Relaxed crystal structures

CdAl2O(BO3)2 (R32), relaxed in r2SCAN:
{"group": "R32", "cell": {"a": 4.772, "c": 23.296}, "sites": [["Cd", "3a", 0, 0, 0], ["Al", "6c", 0, 0, 0.428], ["B", "6c", 0, 0, 0.2689], ["O", "3b", 0, 0, 0.5], ["O", "18f", 0.0282, 0.3004, 0.2703]]}

BaAl2As2O7 (R32), relaxed in r2SCAN:
{"group": "R32", "cell": {"a": 5.304, "c": 24.217}, "sites": [["Ba", "3a", 0, 0, 0], ["Al", "6c", 0, 0, 0.4301], ["As", "6c", 0, 0, 0.2277], ["O", "3b", 0, 0, 0.5], ["O", "18f", 0.0112, 0.579, 0.9319]]}

HgAl2O(BO3)2 (R32), relaxed in r2SCAN:
{"group": "R32", "cell": {"a": 4.812, "c": 23.506}, "sites": [["Hg", "3a", 0, 0, 0], ["Al", "6c", 0, 0, 0.4287], ["B", "6c", 0, 0, 0.2679], ["O", "3b", 0, 0, 0.5], ["O", "18f", 0.0327, 0.4008, 0.9357]]}

HgAl2Sb2O7 (R32), relaxed in r2SCAN:
{"group": "R32", "cell": {"a": 5.289, "c": 22.448}, "sites": [["Hg", "3a", 0, 0, 0], ["Al", "6c", 0, 0, 0.423], ["Sb", "6c", 0, 0, 0.2223], ["O", "3b", 0, 0, 0.5], ["O", "18f", -0.0007, 0.6316, 0.0652]]}
